Relaxed structures from a DFT study of a Si vacancy near the interface of SiO2 on the polar faces of 4H-SiC

They can include metastable forms and reference structures, such as a clean host or a free molecule. Learned potentials proposed many of the starting structures, and made any amorphous part.

A periodic cell (C91H8O63Si119, charge -2), relaxed in r2SCAN:
281
Lattice="11.0972 0 0 -0.4268 11.089 0 -0.8096 0.6209 25.9901" pbc="T T T"
C 4.052 4.623 0.501
C 4.919 1.636 0.648
C 6.052 6.837 0.631
C 3.162 7.639 0.617
C 0.966 5.298 0.732
C 8.279 9.15 0.665
C 10.851 0.102 0.768
C 7.935 1.06 0.756
C 1.88 2.38 0.766
C 10.013 3.024 0.784
C 7.01 3.888 0.776
C 9.34 5.887 0.751
C 0.167 8.301 0.809
C 5.297 9.828 0.783
C 2.31 10.563 0.758
Si 3.62 2.905 1.226
Si 2.773 5.865 1.156
Si 6.581 2.181 1.348
Si 5.774 5.196 1.28
Si 4.938 8.071 1.309
Si 1.888 8.819 1.331
Si 7.052 10.29 1.258
Si 1.446 0.657 1.372
Si 0.596 3.571 1.382
Si 8.705 4.279 1.401
Si 9.899 9.469 1.373
Si 4.033 11.037 1.354
Si 9.623 1.333 1.49
Si -0.231 6.625 1.467
C 2.762 5.845 3.123
C 6.592 2.151 3.241
C 3.624 2.899 3.163
C 5.742 5.116 3.194
C 4.894 8.073 3.21
C 1.911 8.805 3.229
C 7.037 10.313 3.198
C 4.036 11.036 3.24
C 1.472 0.668 3.26
C 9.604 1.381 3.333
C 0.622 3.609 3.264
C 8.742 4.344 3.266
C -0.211 6.572 3.305
C 10.004 9.52 3.269
C 7.914 7.31 3.4
Si 6.181 0.419 3.85
Si 3.189 1.178 3.844
Si 5.319 3.401 3.829
Si 2.348 4.129 3.808
Si 7.461 5.631 3.83
Si 4.473 6.348 3.804
Si 1.507 7.071 3.843
Si 6.643 8.539 3.789
Si 3.624 9.297 3.845
Si 0.21 1.891 3.91
Si 8.301 2.627 3.883
Si 10.444 4.845 3.883
Si 9.561 7.8 3.89
Si 0.613 10.021 3.866
Si 8.726 10.736 3.892
C 5.315 3.38 5.745
C 2.347 4.126 5.733
C 4.465 6.343 5.729
C 6.587 8.574 5.743
C 6.172 0.419 5.757
C 3.188 1.174 5.76
C 0.205 1.897 5.796
C 8.302 2.624 5.774
C 10.446 4.85 5.775
C 7.445 5.568 5.764
C 1.507 7.072 5.75
C 9.623 7.814 5.801
C 3.613 9.304 5.757
C 0.631 10.032 5.777
C 8.73 10.75 5.788
Si 7.876 7.324 6.313
Si 1.487 0.668 6.392
Si 9.582 1.388 6.379
Si 6.588 2.137 6.367
Si 3.619 2.893 6.374
Si 0.642 3.63 6.371
Si 8.726 4.357 6.37
Si 5.742 5.108 6.354
Si 2.777 5.846 6.371
Si -0.206 6.583 6.371
Si 4.899 8.071 6.357
Si 1.916 8.799 6.377
Si 10.022 9.528 6.398
Si 7.015 10.27 6.385
Si 4.043 11.024 6.377
C 7.868 7.332 8.231
C 1.484 0.672 8.296
C 9.583 1.393 8.265
C 6.586 2.129 8.264
C 3.618 2.887 8.289
C 0.65 3.628 8.264
C 8.739 4.356 8.262
C 5.729 5.112 8.253
C 2.765 5.842 8.285
C -0.203 6.578 8.26
C 4.889 8.064 8.271
C 1.912 8.797 8.283
C 10.018 9.541 8.296
C 7.019 10.283 8.294
C 4.038 11.021 8.289
Si 6.997 3.861 8.836
Si 9.165 6.118 8.822
Si 7.879 0.918 8.911
Si 4.888 1.653 8.931
Si 1.915 2.402 8.919
Si 10.044 3.108 8.851
Si 4.039 4.611 8.915
Si 1.059 5.346 8.909
Si 6.173 6.834 8.879
Si 3.194 7.566 8.911
Si 0.202 8.301 8.899
Si 8.3 9.043 8.895
Si 5.314 9.784 8.915
Si 2.336 10.523 8.911
Si -0.66 11.268 8.908
C 10.055 3.097 10.722
C 6.987 3.85 10.697
C 9.164 6.122 10.683
C 7.881 0.925 10.834
C 1.911 2.41 10.837
C 4.04 4.611 10.834
C 1.056 5.343 10.83
C 6.169 6.832 10.792
C 3.194 7.569 10.83
C 0.197 8.297 10.8
C 8.298 9.047 10.804
C 5.312 9.786 10.832
C 2.329 10.526 10.81
C -0.664 11.277 10.81
C 4.883 1.652 10.874
Si 8.735 4.357 11.106
Si 1.475 0.677 11.413
Si 5.774 5.095 11.392
Si -0.256 6.563 11.399
Si 7.884 7.302 11.39
Si 1.899 8.801 11.421
Si 10.015 9.544 11.399
Si 7.023 10.281 11.441
Si 9.59 1.428 11.454
Si 6.608 2.166 11.452
Si 3.604 2.903 11.5
Si 0.608 3.623 11.458
Si 2.767 5.845 11.458
Si 4.904 8.061 11.462
Si 4.024 11 11.478
C 8.739 4.341 12.835
C 1.478 0.679 13.277
C 5.816 5.083 13.282
C -0.285 6.536 13.311
C 7.901 7.273 13.297
C 1.878 8.799 13.303
C 10.016 9.56 13.277
C 7.021 10.281 13.338
C 9.585 1.454 13.443
C 6.62 2.179 13.395
C 0.566 3.627 13.421
C 2.784 5.861 13.373
C 4.919 8.057 13.417
C 4.02 10.982 13.409
C 3.584 2.922 13.475
Si 7.637 5.441 13.808
Si 8.356 2.881 13.891
Si 10.196 4.795 13.861
Si 4.554 6.301 13.931
Si 1.421 7.075 13.904
Si 9.596 7.817 13.859
Si 0.617 10.046 13.893
Si 8.729 10.779 13.939
Si 6.169 0.429 13.969
Si 3.164 1.148 13.971
Si 0.225 1.876 14
Si 5.348 3.415 13.971
Si 6.661 8.529 13.971
Si 3.556 9.219 14.037
Si 2.247 4.197 14.05
C 8.72 4.408 15.161
H 1.259 7.152 15.352
O 9.536 7.95 15.495
O 0.667 10.213 15.545
O 6.055 0.432 15.589
O 2.956 1.026 15.606
O 5.508 3.627 15.609
O 4.785 6.167 15.567
O 6.984 8.568 15.61
O 8.732 10.523 15.576
O 0.428 1.664 15.667
O 1.99 4.481 15.673
O 3.321 8.948 15.66
Si 8.482 9.012 16.141
Si 1.528 0.547 16.23
H 8.699 4.448 16.247
Si 5.18 4.917 16.531
Si 6.209 0.756 17.148
H 10.387 1.76 17.094
Si 2.391 5.134 17.108
O 2.435 6.751 17.107
Si 3.07 8.249 17.116
O 7.439 1.788 17.318
O 3.873 4.572 17.422
O 4.871 1.478 17.73
O 6.266 5.287 17.665
O 8.744 8.963 17.711
O 4.535 8.178 17.785
O 1.214 11.505 17.832
O 6.057 10.416 17.877
O 10.004 1.54 17.955
O 2.081 9.107 18.071
O 1.489 4.587 18.334
Si 8.592 2.155 18.394
O 8.705 3.78 18.521
Si 5.559 9.073 18.644
O 8.931 6.485 18.702
Si 8.376 7.993 18.948
Si 1.46 10.325 18.947
O 6.763 8.074 19.049
Si 4.538 2.22 19.139
O 2.976 2.608 19.274
Si 5.87 5.042 19.262
O 5.474 3.487 19.416
Si 8.69 5.08 19.492
O 0.04 10.011 19.638
Si 1.867 3.71 19.664
H 4.82 5.939 19.731
O 8.143 1.451 19.776
O 4.814 9.549 19.977
O 7.215 5.234 20.142
O 0.51 3.001 20.193
O 2.48 10.676 20.172
O 4.954 1.154 20.264
O 9.03 8.591 20.28
O 9.793 4.873 20.642
Si 4.035 10.767 20.68
Si 10.077 9.695 20.826
O 2.421 4.655 20.881
Si 8.641 1.166 21.29
Si -0.53 3.604 21.303
O 9.241 10.996 21.291
O 9.499 2.482 21.714
O 1.031 6.692 21.75
O -0.232 9.023 22.062
O 7.314 0.937 22.192
Si 1.647 5.252 22.194
O 4.491 10.681 22.217
O 0.4 4.216 22.495
Si 0.196 7.644 22.77
Si 5.607 11.507 23.09
O 9.954 6.803 23.2
O 2.521 5.504 23.515
O 5.202 1.564 23.832
O 1.151 7.925 24.035
O 8.854 4.44 24.09
O 4.09 3.696 24.211
O 3.935 8.185 24.203
O 9.729 1.995 24.303
O 5.076 5.987 24.257
O 6.69 8.221 24.262
O 2.372 10.122 24.322
O 8.706 10.34 24.282
O 6.149 10.607 24.271
O -0.015 11.238 24.333
O 2.608 1.583 24.365
Si 9.595 5.858 24.454
Si 3.693 5.183 24.618
Si 4.061 2.207 24.761
Si 5.322 7.51 24.836
Si 2.467 8.566 24.762
Si 7.307 9.644 24.892
Si 1.484 11.317 24.91
Si 9.599 11.583 24.895
Si 8.79 3.095 25.055
O 7.421 2.153 25.33
O -0.103 5.71 25.291
O 8.54 6.709 25.394
H 0.987 3.013 25.661
H 6.25 4.498 25.672
H -0.672 8.857 25.705
H 4.472 10.457 25.68

A periodic cell (C91H8O63Si119, charge -2, net moment 2 μB), relaxed in r2SCAN:
281
Lattice="11.0972 0 0 -0.4268 11.089 0 -0.8096 0.6209 25.9901" pbc="T T T"
C 4.082 4.64 0.507
C 4.931 1.646 0.649
C 6.015 6.856 0.629
C 3.169 7.644 0.62
C 1.001 5.304 0.736
C 9.342 5.91 0.745
C 8.269 9.13 0.657
C 10.857 0.091 0.766
C 7.944 1.062 0.753
C 1.893 2.384 0.764
C 10.025 3.022 0.785
C 7.032 3.9 0.782
C 0.174 8.296 0.803
C 5.298 9.842 0.785
C 2.317 10.568 0.758
Si 3.631 2.91 1.231
Si 2.778 5.865 1.161
Si 5.781 5.17 1.307
Si 4.902 8.111 1.334
Si 1.883 8.824 1.332
Si 7.056 10.291 1.258
Si 1.448 0.659 1.372
Si 6.597 2.188 1.351
Si 0.607 3.579 1.379
Si 8.734 4.3 1.395
Si -0.216 6.604 1.442
Si 9.903 9.458 1.364
Si 4.034 11.051 1.359
Si 9.632 1.337 1.488
C 2.759 5.848 3.125
C 6.593 2.153 3.242
C 3.623 2.901 3.165
C 5.737 5.115 3.204
C 4.882 8.078 3.219
C 1.905 8.807 3.229
C 7.033 10.31 3.197
C 4.034 11.04 3.243
C 1.469 0.667 3.26
C 9.602 1.379 3.332
C 0.623 3.609 3.263
C 8.741 4.347 3.267
C -0.219 6.57 3.294
C 9.994 9.513 3.262
C 7.881 7.305 3.39
Si 3.184 1.179 3.847
Si 5.317 3.397 3.836
Si 2.344 4.13 3.81
Si 7.458 5.633 3.84
Si 4.464 6.349 3.813
Si 1.494 7.072 3.84
Si 6.636 8.534 3.802
Si 6.181 0.419 3.851
Si 0.207 1.892 3.909
Si 8.303 2.631 3.882
Si 10.442 4.847 3.881
Si 9.538 7.789 3.871
Si 3.613 9.304 3.854
Si 0.603 10.018 3.864
Si 8.722 10.734 3.888
C 5.311 3.378 5.748
C 2.344 4.127 5.735
C 4.461 6.344 5.733
C 1.5 7.073 5.749
C 6.168 0.42 5.757
C 3.183 1.174 5.761
C 0.201 1.897 5.796
C 8.3 2.623 5.775
C 10.443 4.849 5.774
C 7.44 5.562 5.77
C 9.613 7.811 5.791
C 6.576 8.579 5.75
C 3.605 9.306 5.761
C 0.624 10.031 5.774
C 8.725 10.749 5.786
Si 7.867 7.323 6.309
Si 1.481 0.667 6.392
Si 9.578 1.387 6.378
Si 6.586 2.137 6.368
Si 3.614 2.894 6.377
Si 0.638 3.631 6.372
Si 8.723 4.356 6.372
Si 5.739 5.107 6.358
Si 2.77 5.847 6.372
Si -0.214 6.584 6.367
Si 4.892 8.074 6.363
Si 1.908 8.799 6.378
Si 10.014 9.524 6.394
Si 7.01 10.271 6.388
Si 4.038 11.026 6.379
C 7.864 7.332 8.231
C 1.48 0.671 8.296
C 9.579 1.393 8.265
C 6.583 2.13 8.266
C 3.614 2.887 8.29
C 0.646 3.628 8.264
C 8.737 4.355 8.264
C 5.723 5.112 8.257
C 2.76 5.842 8.286
C -0.208 6.579 8.258
C 4.883 8.065 8.275
C 1.907 8.798 8.284
C 10.013 9.54 8.293
C 7.016 10.285 8.296
C 4.035 11.022 8.291
Si 6.994 3.862 8.837
Si 9.16 6.118 8.822
Si 7.876 0.919 8.913
Si 4.884 1.654 8.933
Si 1.911 2.402 8.92
Si 10.041 3.108 8.851
Si 4.035 4.612 8.916
Si 1.054 5.347 8.909
Si 6.169 6.835 8.88
Si 3.189 7.567 8.913
Si 0.197 8.301 8.898
Si 8.296 9.043 8.894
Si 5.311 9.784 8.916
Si 2.332 10.523 8.911
Si -0.664 11.267 8.907
C 10.053 3.097 10.723
C 6.985 3.851 10.698
C 9.161 6.122 10.683
C 7.878 0.926 10.835
C 1.908 2.41 10.838
C 4.036 4.611 10.835
C 1.052 5.344 10.831
C 6.166 6.832 10.793
C 3.191 7.569 10.831
C 0.193 8.297 10.801
C 8.295 9.047 10.805
C 5.309 9.787 10.833
C 2.326 10.526 10.811
C -0.667 11.277 10.81
C 4.88 1.653 10.875
Si 8.733 4.358 11.106
Si 1.472 0.677 11.413
Si 5.771 5.096 11.393
Si -0.259 6.563 11.4
Si 7.881 7.302 11.391
Si 1.895 8.801 11.422
Si 10.012 9.544 11.399
Si 7.021 10.281 11.441
Si 9.587 1.428 11.455
Si 6.606 2.167 11.453
Si 3.601 2.903 11.501
Si 0.605 3.623 11.459
Si 2.763 5.846 11.459
Si 4.901 8.062 11.463
Si 4.021 11 11.479
C 8.738 4.341 12.836
C 1.476 0.679 13.278
C 5.813 5.083 13.282
C -0.287 6.537 13.311
C 7.899 7.274 13.298
C 1.876 8.799 13.304
C 10.014 9.561 13.278
C 7.02 10.282 13.339
C 9.583 1.455 13.445
C 6.618 2.179 13.396
C 0.564 3.628 13.423
C 2.781 5.861 13.374
C 4.917 8.057 13.418
C 4.018 10.983 13.41
C 3.581 2.922 13.476
Si 7.635 5.441 13.809
Si 8.354 2.882 13.892
Si 10.194 4.796 13.862
Si 4.552 6.302 13.931
Si 1.418 7.076 13.906
Si 9.594 7.818 13.859
Si 0.615 10.047 13.894
Si 8.727 10.78 13.94
Si 6.168 0.43 13.969
Si 3.162 1.149 13.971
Si 0.224 1.877 14.001
Si 5.346 3.415 13.971
Si 6.659 8.529 13.972
Si 3.554 9.22 14.037
Si 2.246 4.197 14.052
C 8.718 4.41 15.162
H 1.258 7.152 15.353
O 9.535 7.95 15.495
O 0.666 10.214 15.546
O 6.059 0.431 15.59
O 2.956 1.027 15.606
O 5.507 3.628 15.609
O 4.786 6.168 15.567
O 6.983 8.569 15.611
O 8.731 10.524 15.577
O 0.428 1.664 15.667
O 1.992 4.481 15.675
O 3.322 8.95 15.661
Si 8.481 9.013 16.142
Si 1.528 0.547 16.23
H 8.697 4.45 16.248
Si 5.182 4.918 16.531
Si 6.214 0.756 17.148
H 10.389 1.759 17.086
Si 2.395 5.135 17.109
O 2.438 6.752 17.107
Si 3.074 8.25 17.117
O 7.443 1.789 17.319
O 3.877 4.575 17.423
O 4.875 1.476 17.729
O 6.272 5.287 17.663
O 8.745 8.964 17.711
O 4.539 8.179 17.785
O 1.218 11.506 17.832
O 10.009 1.538 17.948
O 6.063 10.417 17.879
O 2.086 9.108 18.073
O 1.495 4.589 18.337
Si 8.6 2.156 18.391
O 8.715 3.78 18.519
Si 5.564 9.072 18.644
O 8.937 6.487 18.703
Si 8.38 7.994 18.949
Si 1.465 10.327 18.947
Si 4.545 2.22 19.137
O 6.767 8.073 19.05
O 2.983 2.607 19.272
Si 5.878 5.042 19.259
O 5.48 3.487 19.413
Si 8.699 5.08 19.491
O 0.046 10.011 19.639
Si 1.876 3.71 19.665
H 4.829 5.939 19.731
O 8.154 1.453 19.775
O 4.819 9.548 19.978
O 7.223 5.232 20.141
O 0.52 3.002 20.195
O 2.486 10.679 20.172
O 4.963 1.155 20.262
O 9.035 8.592 20.28
O 9.803 4.875 20.641
Si 4.041 10.769 20.678
Si 10.084 9.694 20.827
O 2.437 4.652 20.881
Si 8.653 1.169 21.289
Si -0.519 3.607 21.305
O 9.249 10.996 21.294
O 9.511 2.484 21.714
O 1.059 6.698 21.747
O -0.223 9.02 22.061
O 7.323 0.942 22.189
Si 1.663 5.255 22.192
O 4.498 10.685 22.216
O 0.417 4.22 22.493
Si 0.208 7.638 22.767
Si 5.614 11.517 23.084
O 9.98 6.785 23.19
O 2.539 5.508 23.514
O 5.209 1.573 23.826
O 1.16 7.929 24.034
O 8.882 4.431 24.082
O 4.109 3.705 24.218
O 3.937 8.189 24.21
O 6.693 8.24 24.244
O 9.745 1.995 24.305
O 5.088 6 24.27
O 2.385 10.129 24.325
O 8.715 10.348 24.276
O 6.153 10.619 24.269
O -0.002 11.238 24.33
O 2.62 1.59 24.367
Si 9.608 5.859 24.462
Si 3.705 5.188 24.621
Si 4.073 2.212 24.762
Si 5.337 7.531 24.8
Si 2.466 8.574 24.765
Si 7.317 9.661 24.884
Si 1.493 11.325 24.911
Si 9.613 11.585 24.894
Si 8.807 3.099 25.055
O 7.433 2.157 25.327
O -0.081 5.696 25.288
O 8.53 6.705 25.347
H 0.998 3.015 25.659
H 6.26 4.514 25.678
H -0.665 8.855 25.699
H 4.467 10.461 25.682

A periodic cell (C91H8O63Si119, charge -1, net moment 3 μB), relaxed in r2SCAN:
281
Lattice="11.0972 0 0 -0.4268 11.089 0 -0.8096 0.6209 25.9901" pbc="T T T"
C 4.077 4.63 0.503
C 4.928 1.638 0.647
C 3.169 7.637 0.619
C 7.952 1.054 0.743
C 1.002 5.297 0.727
C 9.344 5.91 0.738
C 6.023 6.847 0.651
C 8.283 9.152 0.675
C 10.853 0.087 0.767
C 1.889 2.377 0.76
C 10.024 3.018 0.781
C 7.031 3.891 0.774
C 0.182 8.289 0.803
C 5.296 9.832 0.788
C 2.316 10.562 0.756
Si 3.627 2.903 1.23
Si 2.777 5.858 1.158
Si 6.591 2.183 1.346
Si 5.77 5.155 1.301
Si 4.893 8.1 1.337
Si 1.892 8.82 1.334
Si 7.026 10.317 1.283
Si 1.453 0.656 1.374
Si 0.608 3.576 1.376
Si 8.734 4.295 1.38
Si -0.209 6.594 1.435
Si 9.952 9.465 1.389
Si 4.029 11.048 1.361
Si 9.635 1.341 1.49
C 2.757 5.848 3.121
C 6.592 2.156 3.236
C 3.621 2.902 3.161
C 5.732 5.115 3.197
C 4.875 8.082 3.22
C 1.904 8.809 3.228
C 7.028 10.322 3.201
C 4.031 11.042 3.242
C 1.468 0.67 3.258
C 9.601 1.385 3.329
C 0.62 3.611 3.258
C 8.739 4.353 3.253
C -0.219 6.573 3.286
C 10.002 9.523 3.268
C 7.876 7.331 3.359
Si 5.312 3.396 3.836
Si 2.342 4.132 3.811
Si 7.447 5.618 3.822
Si 4.457 6.349 3.814
Si 1.497 7.074 3.841
Si 6.606 8.564 3.808
Si 6.17 0.433 3.859
Si 3.183 1.184 3.85
Si 0.208 1.897 3.912
Si 8.3 2.636 3.88
Si 10.443 4.848 3.878
Si 9.566 7.803 3.87
Si 3.607 9.309 3.859
Si 0.615 10.027 3.874
Si 8.723 10.747 3.895
C 5.311 3.385 5.743
C 2.343 4.131 5.731
C 7.442 5.588 5.746
C 4.457 6.348 5.728
C 1.496 7.077 5.745
C 6.581 8.578 5.741
C 6.166 0.425 5.757
C 3.182 1.179 5.76
C 0.2 1.901 5.793
C 8.297 2.633 5.768
C 10.443 4.853 5.766
C 9.598 7.813 5.778
C 3.604 9.31 5.76
C 0.623 10.035 5.775
C 8.723 10.757 5.782
Si 7.865 7.332 6.337
Si 1.481 0.673 6.398
Si 9.577 1.397 6.381
Si 6.585 2.143 6.372
Si 3.613 2.899 6.38
Si 0.638 3.634 6.373
Si 8.725 4.365 6.365
Si 5.735 5.116 6.353
Si 2.766 5.85 6.374
Si -0.216 6.584 6.366
Si 4.887 8.075 6.365
Si 1.907 8.803 6.383
Si 10.012 9.532 6.395
Si 7.011 10.28 6.391
Si 4.035 11.031 6.385
C 5.726 5.118 8.246
C 7.862 7.338 8.233
C 1.478 0.677 8.294
C 9.577 1.398 8.26
C 6.582 2.135 8.262
C 3.613 2.892 8.287
C 0.644 3.634 8.26
C 8.732 4.363 8.252
C 2.759 5.848 8.281
C -0.211 6.586 8.251
C 4.884 8.07 8.269
C 1.906 8.802 8.282
C 10.011 9.543 8.287
C 7.014 10.288 8.291
C 4.033 11.027 8.289
Si 6.993 3.866 8.837
Si 9.161 6.122 8.824
Si 7.874 0.924 8.914
Si 4.883 1.659 8.936
Si 1.909 2.408 8.922
Si 10.039 3.114 8.85
Si 4.034 4.616 8.916
Si 1.053 5.353 8.909
Si 6.166 6.839 8.884
Si 3.188 7.572 8.915
Si 0.197 8.306 8.9
Si 8.295 9.05 8.899
Si 5.308 9.79 8.92
Si 2.33 10.529 8.915
Si -0.665 11.272 8.908
C 10.05 3.102 10.717
C 6.984 3.856 10.694
C 9.161 6.126 10.68
C 7.877 0.93 10.831
C 1.907 2.416 10.835
C 4.037 4.616 10.83
C 1.051 5.349 10.826
C 6.165 6.837 10.79
C 3.191 7.574 10.828
C 0.192 8.302 10.797
C 8.294 9.052 10.802
C 5.308 9.791 10.831
C 2.325 10.531 10.809
C -0.669 11.281 10.806
C 4.879 1.657 10.872
Si 8.731 4.362 11.108
Si 1.471 0.682 11.414
Si 5.77 5.1 11.394
Si -0.259 6.568 11.401
Si 7.88 7.306 11.392
Si 1.895 8.806 11.423
Si 10.011 9.549 11.401
Si 7.019 10.286 11.443
Si 9.586 1.433 11.456
Si 6.605 2.171 11.454
Si 3.6 2.908 11.502
Si 0.603 3.628 11.46
Si 2.763 5.85 11.459
Si 4.9 8.066 11.466
Si 4.02 11.005 11.481
C 8.737 4.346 12.835
C 1.475 0.684 13.275
C 5.813 5.087 13.28
C -0.287 6.54 13.309
C 7.898 7.278 13.295
C 1.876 8.803 13.302
C 10.014 9.565 13.276
C 7.019 10.286 13.337
C 9.582 1.459 13.441
C 6.618 2.183 13.392
C 0.563 3.632 13.419
C 2.781 5.865 13.37
C 4.917 8.061 13.415
C 4.018 10.987 13.408
C 3.581 2.927 13.471
Si 7.634 5.445 13.809
Si 8.354 2.886 13.892
Si 10.193 4.8 13.862
Si 4.552 6.305 13.932
Si 1.418 7.08 13.905
Si 9.594 7.822 13.858
Si 0.615 10.051 13.894
Si 8.727 10.784 13.94
Si 6.167 0.434 13.97
Si 3.162 1.153 13.97
Si 0.224 1.88 14.001
Si 5.346 3.419 13.971
Si 6.66 8.533 13.972
Si 3.554 9.223 14.039
Si 2.245 4.201 14.051
C 8.717 4.413 15.161
H 1.257 7.155 15.353
O 9.535 7.954 15.492
O 0.668 10.218 15.544
O 6.058 0.436 15.588
O 2.956 1.033 15.604
O 5.508 3.629 15.606
O 4.787 6.17 15.565
O 6.984 8.572 15.609
O 8.731 10.528 15.575
O 0.428 1.667 15.666
O 1.991 4.484 15.672
O 3.323 8.95 15.66
Si 8.483 9.016 16.142
Si 1.53 0.552 16.23
H 8.697 4.453 16.247
Si 5.183 4.92 16.53
Si 6.216 0.752 17.149
H 10.391 1.754 17.097
Si 2.395 5.136 17.108
O 2.438 6.753 17.105
Si 3.075 8.25 17.117
O 7.441 1.789 17.323
O 3.878 4.575 17.421
O 4.876 1.462 17.74
O 6.273 5.287 17.661
O 8.749 8.965 17.711
O 4.54 8.178 17.786
O 1.221 11.51 17.832
O 6.073 10.41 17.871
O 10.007 1.529 17.956
O 2.088 9.11 18.071
O 1.496 4.586 18.336
Si 8.599 2.154 18.393
O 8.719 3.777 18.521
Si 5.571 9.069 18.64
O 8.943 6.485 18.702
Si 8.385 7.992 18.946
Si 1.47 10.33 18.945
O 6.772 8.069 19.049
Si 4.55 2.217 19.142
O 2.987 2.603 19.274
Si 5.88 5.041 19.258
O 5.485 3.485 19.41
Si 8.7 5.079 19.489
O 0.052 10.019 19.643
Si 1.879 3.705 19.66
H 4.829 5.936 19.73
O 8.151 1.452 19.781
O 4.833 9.553 19.977
O 7.225 5.232 20.14
O 0.522 2.999 20.196
O 2.493 10.676 20.172
O 4.965 1.161 20.28
O 9.04 8.592 20.279
O 9.802 4.873 20.644
Si 4.048 10.768 20.675
Si 10.087 9.695 20.822
O 2.439 4.647 20.881
Si 8.658 1.167 21.288
Si -0.518 3.605 21.3
O 9.249 10.991 21.307
O 9.515 2.48 21.722
O 1.067 6.699 21.746
O -0.222 9.023 22.064
O 7.336 0.934 22.208
Si 1.662 5.25 22.183
O 4.508 10.672 22.218
O 0.414 4.221 22.493
Si 0.212 7.639 22.756
Si 5.618 11.508 23.08
O 9.985 6.785 23.185
O 2.537 5.502 23.513
O 5.214 1.551 23.845
O 1.16 7.926 24.035
O 8.876 4.429 24.084
O 4.115 3.694 24.215
O 3.946 8.184 24.226
O 9.751 1.991 24.308
O 5.088 5.987 24.283
O 6.701 8.213 24.276
O 2.396 10.125 24.329
O 8.71 10.338 24.318
O 6.157 10.608 24.28
O -0.002 11.22 24.333
O 2.614 1.587 24.366
Si 9.617 5.854 24.45
Si 3.698 5.175 24.613
Si 4.071 2.203 24.758
Si 5.33 7.51 24.818
Si 2.465 8.567 24.761
Si 7.311 9.636 24.86
Si 1.497 11.318 24.907
Si 9.623 11.586 24.895
Si 8.808 3.097 25.048
O 7.437 2.142 25.326
O -0.077 5.684 25.283
O 8.548 6.71 25.343
H 0.998 3.009 25.655
H 6.253 4.505 25.669
H -0.66 8.862 25.698
H 4.469 10.457 25.685
